Relaxed structures: amorphous SiO2/HfO2 with an oxide layer of 75% Nd and 25% Nb

Each slab has the added oxide between SiO2 below and HfO2 above. Learned potentials melted, quenched and relaxed it. DFT then relaxed only its middle, for up to 12 steps.

A slab (Hf24Nb2Nd6O110Si24), relaxed in r2SCAN:
166
Lattice="10.5 0 0 0 10.5 0 0 0 30" pbc="T T F"
O 2.17 0.05 5.519
O 4.675 0.869 5.544
O 9.89 1.242 5.478
O 7.197 1.579 5.721
O 4.207 8.718 5.88
O 5.341 3.475 5.999
Si 3.661 10.243 6.148
Si 0.76 0.581 6.171
Si 5.706 1.906 6.263
O 4.379 6.017 6.258
O 2.787 3.875 6.36
Si 8.631 1.666 6.471
Si 4.265 4.461 6.713
Si 4.683 7.5 6.87
O 0.191 9.733 6.878
O 0.354 4.46 7.029
O 1.183 1.843 7.096
O 8.65 3.185 7.06
O 6.298 7.531 7.132
Si 1.56 3.396 7.308
O 8.454 5.859 7.435
O 8.646 0.603 7.713
Si 9.352 4.511 7.664
O 3.704 10.429 7.774
O 5.608 1.663 7.881
Si 7.62 7.162 8.019
O 8.622 8.437 8.016
Si 9.533 9.768 8.02
O 3.813 7.754 8.226
O 4.452 4.374 8.337
Si 4.726 0.668 8.804
O 2.054 3.38 8.853
O 9.582 4.357 9.26
Si 3.186 4.455 9.347
O 2.576 5.917 9.482
O 7.019 6.707 9.452
O 10.392 6.929 9.527
O 1.907 8.528 9.544
O 10.129 9.67 9.53
Si 3.118 7.467 9.637
O 5.606 10.087 9.714
O 3.794 1.332 9.935
Si 0.437 8.382 10.134
Si 9.947 5.59 10.319
O 3.645 3.788 10.725
Si 3.153 2.264 11.039
Si 7.237 6.821 11.031
O 3.791 7.601 11.067
O 7.4 0.569 11.244
Si 6.235 9.895 11.24
O 1.578 2.046 11.294
O 0.561 4.997 11.325
O 8.785 6.272 11.33
O 7.087 8.412 11.434
O 0.47 8.289 11.735
O 7.378 3.261 11.823
O 6.43 5.776 11.948
O 9.582 1.697 12.104
Si 7.98 1.781 12.131
O 3.842 2.227 12.527
O 5.284 10.095 12.517
Si 0.616 1.892 12.618
Si 1.09 4.799 12.844
O 2.767 4.867 12.841
Si 6.855 4.46 12.855
Nd 2.7 7.545 13.073
Si 3.814 3.706 13.339
O 0.595 3.372 13.383
Nd 9.409 7.972 13.416
O 5.394 3.98 13.452
O 1.166 0.779 13.593
O 7.406 1.494 13.662
O 0.757 6.082 13.73
O 7.882 4.678 14.048
O 4.724 6.897 14.069
Nd 5.091 1.077 14.324
O 0.85 8.477 14.463
O 8.907 9.968 14.579
O 3.267 3.142 14.714
Si 8.136 0.819 15.016
O 9.405 6.766 15.449
O 9.224 1.851 15.62
Nd 0.519 0.134 15.654
O 2.705 7.287 15.717
O 6.823 0.64 15.915
Nb 4.489 6.785 15.87
Nd 9.082 4.249 16.024
Nb 0.664 7.067 15.954
O 4.462 4.976 16.34
O 4.472 1.634 16.473
O 5.664 8.124 16.52
O 0.854 5.243 16.629
Hf 3.362 3.177 16.712
O 1.643 1.859 16.761
O 0.552 8.629 16.975
O 7.415 4.111 17.559
Nd 6.158 1.44 18.096
O 10.087 0.154 18.443
O 4.715 10.177 18.449
O 10.175 3.431 18.461
O 4.861 3.454 18.463
O 2.29 3.554 18.472
O 4.705 6.688 18.45
O 10.019 6.689 18.51
Hf 5.879 8.517 18.516
O 2.024 6.967 18.592
O 2.042 10.322 18.62
Hf 1.047 1.686 18.698
Hf 6.155 5.147 18.766
Hf 0.994 5.179 18.813
O 7.224 7.006 18.917
O 7.376 9.797 18.941
Hf 0.913 8.687 18.969
O 7.772 1.809 19.755
Hf 8.849 0.083 19.987
Hf 8.824 6.69 20.049
Hf 3.647 3.373 20.107
Hf 8.938 3.359 20.058
Hf 3.486 6.874 20.096
Hf 3.552 10.404 20.062
O 2.424 1.7 20.191
O 7.666 4.919 20.17
O 2.418 5.132 20.34
O 2.373 8.63 20.437
O 9.877 8.635 20.408
O 4.905 1.59 20.502
O 10.233 1.69 20.539
O 4.984 5.102 20.53
O 10.218 5.119 20.525
O 4.968 8.523 20.46
O 3.792 3.364 22.182
O 9.043 3.358 22.178
O 3.785 6.873 22.186
O 9.036 6.868 22.179
O 3.783 10.371 22.183
O 9.033 10.368 22.176
O 1.07 3.365 22.37
O 6.319 3.366 22.37
O 1.063 6.868 22.377
O 6.311 6.869 22.38
O 1.061 10.369 22.377
O 6.31 10.367 22.378
Hf 5.198 1.618 22.665
Hf 10.448 1.617 22.662
Hf 5.203 5.115 22.666
Hf 10.454 5.113 22.661
Hf 5.196 8.619 22.671
Hf 10.448 8.618 22.663
Hf 2.535 3.366 23.764
Hf 7.787 3.363 23.761
Hf 2.534 6.868 23.768
Hf 7.786 6.866 23.763
Hf 2.531 10.369 23.767
Hf 7.784 10.366 23.763
O 3.826 1.618 24.139
O 9.077 1.613 24.136
O 3.83 5.117 24.135
O 9.081 5.112 24.129
O 3.825 8.623 24.143
O 9.077 8.618 24.134
O 1.384 1.621 24.192
O 6.636 1.619 24.191
O 1.39 5.115 24.19
O 6.642 5.114 24.191
O 1.384 8.618 24.19
O 6.637 8.617 24.193

A slab (Hf24Nb2Nd6O110Si24), relaxed in r2SCAN:
166
Lattice="10.5 0 0 0 10.5 0 0 0 29" pbc="T T F"
O 2.688 8.373 5.019
O 8.114 7.74 5.116
O 5.634 8.903 5.059
O 0.233 7.231 5.341
O 8.917 5.226 5.351
O 9.83 2.774 5.564
O 2.514 5.866 5.689
Si 4.132 8.754 5.721
O 1.936 1.716 5.839
O 7.098 3.295 5.768
Si 9.237 6.753 5.779
Si 1.753 7.309 5.867
Si 7.04 8.724 5.863
O 4.581 2.198 6.029
O 4.945 4.82 6.01
Si 8.638 3.799 6.065
O 7.721 10.191 6.082
O 3.812 10.216 6.329
O 10.269 0.332 6.435
Si 0.407 1.832 6.391
Si 5.612 3.394 6.433
Si 3.354 1.25 6.54
Si 3.883 5.871 6.584
O 4.424 7.41 6.609
Si 8.854 0.055 7.195
O 9.16 6.843 7.402
O 6.888 8.104 7.385
O 1.863 7.658 7.486
O 8.757 3.938 7.691
O 0.353 2.418 7.929
O 8.46 1.379 8.045
O 5.71 3.415 8.037
O 3.043 1.366 8.109
O 3.432 5.638 8.139
O 9.001 9.326 8.239
Si 8.254 7.881 8.256
Si 9.342 2.672 8.523
Si 2.546 6.866 8.764
O 3.323 8.092 9.434
Si 5.529 3.632 9.588
Si 3.487 1.295 9.679
O 5.488 5.261 9.705
O 8.077 7.597 9.814
O 4.309 2.671 10.008
O 1.694 6.139 9.971
O 4.311 10.414 10.045
O 9.319 2.946 10.109
O 6.754 3.121 10.513
O 2.215 1.387 10.683
Si 3.945 8.925 10.672
Si 5.165 6.221 10.953
O 5.228 7.862 11.004
O 10.347 8.66 11.124
Si 8.155 2.842 11.228
Si 8.895 8.032 11.185
Si 2.144 5.471 11.407
O 1.761 3.894 11.452
O 3.759 5.737 11.551
O 8.893 6.528 11.849
O 8.24 1.392 11.913
Si 2.149 2.39 11.998
O 6.269 5.759 12.042
O 3.071 9.051 11.998
O 7.964 9.114 12.028
O 8.332 4.004 12.418
Si 7.81 5.592 12.553
O 1.576 6.139 12.748
Si 7.847 0.051 12.804
O 3.554 2.44 12.781
O 0.968 1.766 12.94
Nd 0.974 9.474 12.867
O 6.348 0.2 13.319
O 9.052 0.132 13.972
O 7.53 6.149 14.013
Nd 5.407 7.309 14.139
Nd 5.019 1.764 14.233
O 0.033 7.725 14.164
Nd 10.174 2.915 14.499
Hf 1.645 6.593 14.688
O 2.374 8.637 14.86
O 3.709 6.003 15.027
O 3.285 0.838 15.38
O 7.518 1.746 15.496
O 0.837 4.753 15.452
O 7.643 8.938 15.488
Nd 8.908 6.885 15.631
O 4.969 9.035 15.626
O 5.82 3.673 15.665
O 8.542 4.238 15.666
Nb 8.58 10.431 15.942
Si 7.357 3.268 16.108
Nb 3.321 9.661 16.129
O 6.042 6.549 16.152
O 10.205 1.506 16.258
O 0.72 6.973 16.585
Hf 4.715 5.225 16.75
O 9.907 9.448 16.822
Hf 1.012 5.064 17.537
O 2.896 5.661 17.601
O 2.995 8.271 17.644
O 4.638 0.056 17.737
O 7.46 0.067 17.727
O 2.038 3.148 17.733
O 7.353 3.03 17.751
O 8.144 7.151 17.756
Nd 6.089 8.292 17.769
O 1.814 10.416 17.785
Hf 0.719 1.677 18
Hf 0.845 8.444 18.027
O 4.747 3.365 18.102
O 10.144 3.716 18.338
Hf 5.805 1.61 18.38
O 5.116 6.229 18.555
O 0.238 6.464 18.893
O 9.722 1.364 19.292
Hf 3.425 6.886 19.348
Hf 3.22 3.182 19.433
Hf 8.565 3.249 19.401
O 9.909 8.846 19.416
Hf 3.381 10.151 19.408
Hf 8.865 6.917 19.51
Hf 8.517 10.245 19.496
O 4.595 8.604 19.675
O 4.5 1.472 19.832
O 1.966 1.58 19.858
O 7.227 1.571 19.914
O 7.893 5.073 19.869
O 1.998 8.546 19.899
O 7.402 8.541 19.919
O 2.402 5.007 19.952
O 3.279 3.305 21.573
O 8.53 3.297 21.576
O 3.285 6.797 21.574
O 8.534 6.8 21.573
O 3.284 10.295 21.576
O 8.533 10.297 21.575
O 0.754 3.298 21.771
O 6.004 3.299 21.77
O 0.76 6.8 21.765
O 6.009 6.8 21.773
O 0.757 10.299 21.771
O 6.007 10.297 21.767
Hf 1.87 1.549 22.06
Hf 7.121 1.549 22.059
Hf 1.872 5.05 22.058
Hf 7.121 5.049 22.059
Hf 1.876 8.55 22.059
Hf 7.125 8.549 22.06
Hf 4.533 3.299 23.157
Hf 9.784 3.297 23.159
Hf 4.538 6.798 23.159
Hf 9.791 6.798 23.155
Hf 4.541 10.297 23.157
Hf 9.788 10.296 23.159
O 8.493 1.549 23.532
O 3.244 1.554 23.528
O 3.241 5.052 23.534
O 8.494 5.052 23.53
O 3.249 8.548 23.533
O 8.499 8.55 23.533
O 0.433 1.547 23.587
O 5.684 1.547 23.582
O 0.434 5.049 23.581
O 5.683 5.047 23.584
O 0.44 8.547 23.582
O 5.69 8.55 23.585

A slab (Hf24Nb2Nd6O110Si24), relaxed in r2SCAN:
166
Lattice="10.5 0 0 0 10.5 0 0 0 30" pbc="T T F"
O 8.064 9.692 5.391
O 6.904 7.275 5.632
O 8.141 2.042 5.832
O 1.685 6.778 5.902
O 9.667 7.594 5.907
O 1.143 9.414 5.896
O 4.306 6.373 6.029
Si 8.178 8.204 6.096
O 1.596 1.596 6.21
O 2.412 4.269 6.27
Si 8.206 0.493 6.386
Si 0.683 7.931 6.43
O 10.346 3.455 6.585
Si 2.838 5.842 6.556
Si 5.647 7.048 6.685
Si 0.858 0.258 6.778
Si 1.409 3.101 6.843
O 9.749 0.4 6.9
Si 8.802 3.103 6.909
O 8.108 4.556 7.084
O 5.395 8.51 7.414
O 6.993 0.261 7.481
O 7.948 8.412 7.717
O 6.148 6.028 7.833
O 2.857 6.079 8.15
O 0.767 7.976 8.06
Si 6.639 9.309 8.149
O 8.52 2.298 8.306
O 1.36 10.481 8.301
O 1.627 2.932 8.43
Si 7.375 5.182 8.401
Si 0.899 9.18 9.151
O 6.852 3.969 9.335
O 8.383 5.903 9.505
Si 7.85 2.781 9.708
Si 2.853 5.553 9.657
O 6.467 9.468 9.718
Si 1.908 3.46 9.927
O 9.953 9.266 9.854
O 3.482 4.046 9.979
O 1.325 5.033 9.955
O 1.992 8.971 10.335
O 3.621 6.636 10.521
O 7.287 1.645 10.656
O 8.934 3.614 10.679
Si 8.635 5.252 10.998
O 1.49 2.512 11.104
Si 6.654 9.064 11.272
Si 9.524 9.059 11.409
O 8.085 8.291 11.479
O 5.477 8.059 11.628
O 9.928 5.679 11.849
O 7.309 5.425 11.915
Si 4.182 7.189 11.908
Si 1.778 8.896 11.947
O 9.339 10.458 12.072
Si 6.628 1.439 12.192
Nd 10.053 2.006 12.173
O 0.274 8.274 12.18
O 6.425 10.313 12.253
O 5.236 2.163 12.379
O 2.994 8.044 12.594
O 1.779 10.372 12.641
O 4.825 5.996 12.816
O 1.956 5.214 12.883
Si 0.394 5.226 13.102
O 7.82 1.823 13.236
Nd 3.845 3.754 13.222
Si 6.429 5.665 13.273
O 10.375 3.755 13.696
O 6.114 4.281 14.008
O 7.029 6.739 14.292
O 10.324 0.923 14.409
O 2.639 2.027 14.38
Nb 1.623 0.473 14.48
O 10.242 5.917 14.496
O 2.361 9.344 15.123
Hf 8.377 1.23 15.191
Si 9.961 4.377 15.375
Nd 8.728 7.621 15.45
O 7.655 9.777 15.372
O 8.671 3.347 15.506
O 6.488 1.675 15.681
O 3.92 4.007 15.658
Nd 5.513 10.228 16.046
O 0.83 3.85 16.137
Nd 6.234 3.775 16.203
Hf 2.542 2.843 16.394
O 1.665 0.847 16.494
O 9.333 5.45 16.687
O 10.482 8.761 16.696
O 4.26 1.587 17.011
Hf 2.028 9.41 17.094
O 8.951 1.074 17.165
O 3.995 8.657 17.153
O 8.248 7.835 17.834
O 7.656 3.801 18.258
O 1.491 7.808 18.431
O 2.596 2.96 18.493
Hf 9.402 4.761 18.544
Nb 9.912 8.475 18.478
O 5.737 10.329 18.64
O 0.567 10.258 18.721
O 10.476 3.125 18.849
O 3.138 10.326 18.809
Hf 9.643 1.24 18.892
O 5.102 3.795 18.873
O 5.236 6.644 18.864
Hf 4.175 1.679 18.976
Hf 4.474 8.643 19.08
O 9.905 6.706 19.348
Si 4.633 5.26 19.517
O 8.642 9.701 19.59
O 3.078 5.392 19.886
O 8.089 1.739 20.096
Hf 6.934 3.442 20.13
Nd 7.458 6.96 20.139
Hf 1.56 3.193 20.23
Hf 1.52 6.867 20.244
Hf 6.937 0.024 20.27
O 8.315 4.882 20.368
Hf 1.821 10.259 20.374
O 3.05 8.416 20.482
O 2.909 1.598 20.603
O 5.637 1.678 20.623
O 0.421 1.484 20.744
O 0.659 5.005 20.723
O 5.918 8.716 20.686
O 5.673 5.128 20.802
O 0.447 8.62 20.78
O 1.638 3.357 22.411
O 6.893 3.353 22.419
O 6.893 6.847 22.415
O 1.642 6.852 22.41
O 1.638 10.35 22.41
O 6.887 10.356 22.417
O 4.363 3.353 22.604
O 9.614 3.357 22.615
O 4.366 6.853 22.612
O 9.614 6.856 22.607
O 4.362 10.355 22.612
O 9.608 10.353 22.602
Hf 0.224 1.603 22.89
Hf 5.478 1.605 22.902
Hf 0.229 5.107 22.896
Hf 5.48 5.102 22.898
Hf 0.228 8.606 22.892
Hf 5.476 8.604 22.898
Hf 2.89 3.352 23.994
Hf 8.142 3.354 24.005
Hf 2.89 6.852 23.998
Hf 8.143 6.853 24
Hf 2.887 10.352 23.997
Hf 8.141 10.352 23.999
O 1.591 1.603 24.363
O 4.032 1.607 24.423
O 6.844 1.607 24.378
O 9.286 1.598 24.419
O 1.592 5.108 24.373
O 4.035 5.098 24.418
O 6.845 5.103 24.377
O 9.288 5.108 24.423
O 1.595 8.605 24.367
O 4.036 8.602 24.423
O 6.847 8.602 24.369
O 9.289 8.605 24.42

A slab (Hf24Nb2Nd6O110Si24), relaxed in r2SCAN:
166
Lattice="10.5 0 0 0 10.5 0 0 0 30" pbc="T T F"
O 3.106 8.949 5.439
O 0.48 10.253 5.468
O 5.95 8.423 5.59
O 4.925 0.256 5.92
O 8.492 9.428 6.027
Si 4.584 9.181 6.117
O 8.967 1.576 6.168
Si 1.683 9.349 6.162
Si 9.61 0.079 6.346
O 7.892 6.78 6.265
Si 7.364 8.308 6.434
O 0.907 7.991 6.555
O 6.48 2.259 6.683
O 8.209 4.13 6.859
O 10.202 5.732 6.978
Si 5.309 1.259 7.124
Si 8.014 2.541 7.09
Si 8.597 5.654 7.209
O 3.987 2.076 7.492
O 2.145 10.183 7.474
Si 0.682 6.831 7.634
O 4.511 8.769 7.711
O 10.131 0.107 7.904
O 2.105 6.207 8.005
O 7.072 8.589 8.018
O 5.833 0.377 8.386
Si 1.116 0.447 8.467
O 1.533 2.036 8.452
O 8.243 2.182 8.662
Si 3.064 2.583 8.69
Si 5.747 9.278 8.656
O 3.358 4.165 8.758
O 8.265 6.064 8.759
O 0.012 7.313 9.038
Si 2.675 5.5 9.325
Si 9.198 6.809 9.811
O 1.073 0.031 10.05
O 3.568 1.904 10.089
O 3.761 6.338 10.125
Si 7.716 2.714 10.154
O 6.609 3.871 10.158
O 5.757 8.782 10.166
O 1.502 4.984 10.317
O 8.266 7.803 10.738
O 9.055 3.163 10.994
O 7.112 1.484 11.061
O 9.561 5.872 11.111
Nd 5.298 5.29 11.304
O 3.972 10.037 11.384
Si 3.643 1.124 11.493
Si 0.919 0.229 11.664
Si 5.312 9.177 11.653
Si 1.653 4.977 11.906
Si 8.513 6.772 12.024
O 2.201 1.086 12.207
O 10.219 1.2 12.195
Si 9.85 2.801 12.344
O 0.837 9.208 12.271
O 4.816 1.834 12.384
O 5.167 7.761 12.448
Si 6.381 1.239 12.493
O 0.677 3.814 12.491
O 3.128 4.493 12.473
O 1.28 6.444 12.537
O 6.3 10.098 12.537
O 7.299 5.907 12.552
O 9.384 7.594 13.114
Si 0.526 7.82 13.056
O 7.033 1.914 13.779
O 9.193 3.229 13.759
O 5.098 5.605 13.833
Si 5.306 7.208 14.007
Nb 3.508 4.045 14.506
Nd 7.138 4.316 14.524
O 0.794 7.832 14.608
Nd 0.199 4.662 14.911
O 6.599 7.732 14.871
O 4.2 7.949 14.928
O 2.241 2.72 15.081
O 8.752 5.651 15.233
O 5.673 0.14 15.29
O 2.608 5.403 15.313
O 4.97 3.58 15.403
Nd 7.979 1.222 15.915
O 10.211 1.295 16.006
Nd 9.147 7.771 15.991
Nb 5.575 9.119 16.111
Nd 2.249 7.668 16.326
O 7.658 3.335 16.748
Hf 1.375 1.884 16.761
O 0.354 6.218 16.812
O 0.414 9.025 16.815
O 7.46 9.45 16.76
O 3.847 9.4 16.923
O 0.436 3.675 17.05
Si 0.395 5.041 17.937
O 2.621 2.735 18.226
O 1.716 0.435 18.318
O 9.005 7.998 18.45
O 5.686 8.157 18.387
O 5.594 5.404 18.476
O 5.713 0.15 18.628
O 9.096 0.186 18.613
O 5.544 2.928 18.594
Hf 7.245 4.11 18.559
O 9.373 5.126 18.623
O 1.91 5.348 18.611
O 2.213 8.239 18.666
Hf 0.307 9.363 18.729
Hf 7.428 9.35 18.938
Hf 3.902 4.06 18.975
Hf 3.995 9.319 18.962
O 7.635 2.619 19.841
O 0.336 2.628 19.851
Hf 2.061 1.619 20.017
Hf 5.666 1.531 20.072
Hf 9.174 6.646 20.11
Hf 5.686 6.745 20.056
Hf 9.283 1.476 20.17
Hf 2.038 6.77 20.174
O 0.309 7.935 20.228
O 3.819 0.201 20.445
O 7.384 5.354 20.426
O 3.995 7.883 20.365
O 7.37 7.899 20.364
O 3.853 2.717 20.452
O 3.848 5.408 20.516
O 0.446 0.145 20.571
O 7.366 0.167 20.59
O 0.394 5.527 20.674
O 2.134 1.315 22.213
O 5.635 1.314 22.216
O 9.135 1.315 22.216
O 2.136 6.566 22.222
O 5.635 6.562 22.219
O 9.138 6.566 22.219
O 2.138 4.039 22.411
O 5.637 4.035 22.413
O 9.138 4.039 22.416
O 2.138 9.287 22.414
O 5.638 9.285 22.41
O 9.136 9.287 22.413
Hf 0.388 5.154 22.703
Hf 3.888 5.153 22.701
Hf 7.388 5.151 22.701
Hf 0.386 10.402 22.697
Hf 3.889 10.4 22.696
Hf 7.388 10.402 22.699
Hf 2.137 2.564 23.799
Hf 5.637 2.563 23.802
Hf 9.137 2.564 23.802
Hf 2.136 7.816 23.806
Hf 5.637 7.815 23.803
Hf 9.136 7.815 23.803
O 0.387 1.269 24.169
O 3.887 1.268 24.167
O 7.388 1.268 24.173
O 0.39 3.709 24.226
O 3.887 3.71 24.226
O 7.386 3.709 24.228
O 0.386 6.52 24.177
O 3.889 6.519 24.175
O 7.387 6.519 24.172
O 0.386 8.963 24.226
O 3.888 8.961 24.227
O 7.385 8.96 24.227

A slab (Hf24Nb2Nd6O110Si24), relaxed in r2SCAN:
166
Lattice="10.5 0 0 0 10.5 0 0 0 30" pbc="T T F"
O 5.563 3.87 5.479
O 8.309 4.967 5.494
O 2.836 3.386 5.714
O 0.028 6.51 5.753
O 0.514 9.245 5.869
O 0.252 3.848 5.977
O 1.137 1.319 6.171
Si 7.028 4.199 6.181
Si 9.777 5.136 6.215
O 6.629 0.207 6.374
O 9.182 0.542 6.393
O 7.637 2.713 6.389
Si 1.472 2.885 6.45
Si 4.324 3.213 6.356
O 4.456 1.588 6.484
O 4.326 9.26 6.533
Si 0.607 7.782 6.583
Si 0.201 0.11 6.704
Si 5.103 0.162 6.926
Si 7.81 1.194 6.889
O 2.194 7.564 6.901
O 6.644 5.121 7.476
Si 3.623 8.075 7.472
O 4.559 6.758 7.685
O 4.365 4.037 7.778
O 9.522 5.233 7.803
O 10.154 7.907 7.906
O 1.792 2.909 8.041
Si 5.218 5.362 8.244
O 0.399 10.289 8.325
O 5.194 0.178 8.533
O 7.838 1.337 8.491
O 3.38 8.829 8.897
Si 10.381 8.952 9.139
Si 9.383 4.688 9.323
Si 1.669 3.301 9.604
O 8.091 3.74 9.556
Si 4.562 9.648 9.639
O 0.125 3.759 9.808
O 5.447 5.67 9.799
Si 7.794 2.173 9.876
O 2.543 4.582 10.092
O 9.26 9.609 10.108
O 0.654 8.028 10.24
O 9.311 6.02 10.252
O 5.447 8.411 10.262
O 2.08 2.02 10.521
O 6.415 1.984 10.679
O 3.973 0.098 10.751
Si 5.046 6.906 10.793
O 8.921 1.582 10.881
O 3.45 6.798 11.096
Si 10.309 6.949 11.126
Si 9.246 0.105 11.411
Si 3.21 1.312 11.467
Si 2.554 5.49 11.46
O 0.955 5.98 11.745
O 4.267 2.417 11.965
O 5.849 6.578 12.13
Si 5.854 2.125 12.216
O 0.057 0.287 12.345
O 9.466 7.582 12.346
O 8.143 9.879 12.357
O 2.571 0.513 12.724
O 2.805 4.766 12.832
O 6.65 3.29 12.988
O 5.908 0.725 13.076
Si 8.524 8.592 13.251
Si 1.146 0.822 13.438
Si 5.901 6.839 13.716
Nd 0.724 4.626 13.83
O 1.223 2.375 13.862
O 7.253 7.787 13.854
O 4.6 7.446 14.437
O 8.949 4.918 14.524
O 6.258 5.506 14.584
O 9.331 8.96 14.587
O 8.482 2.143 14.742
Nb 7.51 3.684 14.724
O 1.106 0.02 14.848
Nb 5.661 0.527 14.994
O 0.939 6.49 15.003
Nd 2.274 8.357 15.203
O 5.405 2.267 15.296
O 3.947 10.464 15.574
Nd 9.248 7.004 15.811
Nd 2.742 2.013 15.902
O 7.114 10.437 15.968
Nd 9.409 0.49 16.076
O 0.459 2.48 16.522
Nd 5.102 5.975 16.509
O 7.165 3.866 16.582
O 3.733 4.011 16.769
O 0.335 8.474 16.848
O 3.546 7.748 16.954
O 7.305 7.386 17.144
O 8.865 1.852 18.17
O 2.361 2.117 18.293
Hf 0.294 3.132 18.326
O 2.071 10.066 18.411
O 5.476 2.251 18.472
Hf 7.291 3.257 18.528
O 9.13 4.467 18.478
O 5.644 4.804 18.547
O 8.998 9.621 18.516
O 5.536 9.99 18.459
O 1.808 4.6 18.57
Hf 3.772 8.858 18.564
Hf 3.824 3.536 18.711
Hf 7.104 8.622 18.661
Hf 0.52 8.713 18.777
O 5.209 7.531 19.115
O 10.458 6.912 19.451
O 2.323 7.69 19.459
O 0.287 1.84 19.911
Hf 8.979 0.664 19.953
Hf 2.145 0.883 20.016
Hf 5.531 0.859 20.028
O 7.546 7.078 19.961
Hf 9.036 5.674 20.081
Hf 1.812 5.865 20.055
Hf 5.753 5.955 20.134
O 7.33 1.888 20.174
O 3.797 2.059 20.363
O 3.768 4.99 20.384
O 7.29 4.541 20.492
O 0.275 9.88 20.499
O 7.247 9.876 20.493
O 3.78 9.962 20.474
O 0.241 4.639 20.641
O 2.016 0.573 22.172
O 5.521 0.57 22.171
O 9.02 0.574 22.172
O 2.025 5.823 22.185
O 5.524 5.822 22.185
O 9.027 5.827 22.191
O 2.02 3.296 22.376
O 5.523 3.295 22.373
O 9.023 3.299 22.38
O 2.025 8.543 22.368
O 5.523 8.541 22.369
O 9.024 8.546 22.377
Hf 0.273 4.414 22.672
Hf 3.773 4.411 22.665
Hf 7.272 4.413 22.67
Hf 0.275 9.661 22.653
Hf 3.774 9.659 22.651
Hf 7.272 9.659 22.655
Hf 2.019 1.821 23.759
Hf 5.521 1.821 23.758
Hf 9.02 1.821 23.761
Hf 2.026 7.076 23.767
Hf 5.524 7.075 23.767
Hf 9.026 7.078 23.773
O 0.268 0.526 24.128
O 3.771 0.528 24.123
O 7.269 0.526 24.128
O 0.281 5.78 24.148
O 3.776 5.779 24.14
O 7.274 5.78 24.145
O 0.271 2.968 24.194
O 3.771 2.969 24.189
O 7.269 2.968 24.192
O 0.278 8.224 24.187
O 3.774 8.225 24.187
O 7.272 8.223 24.189
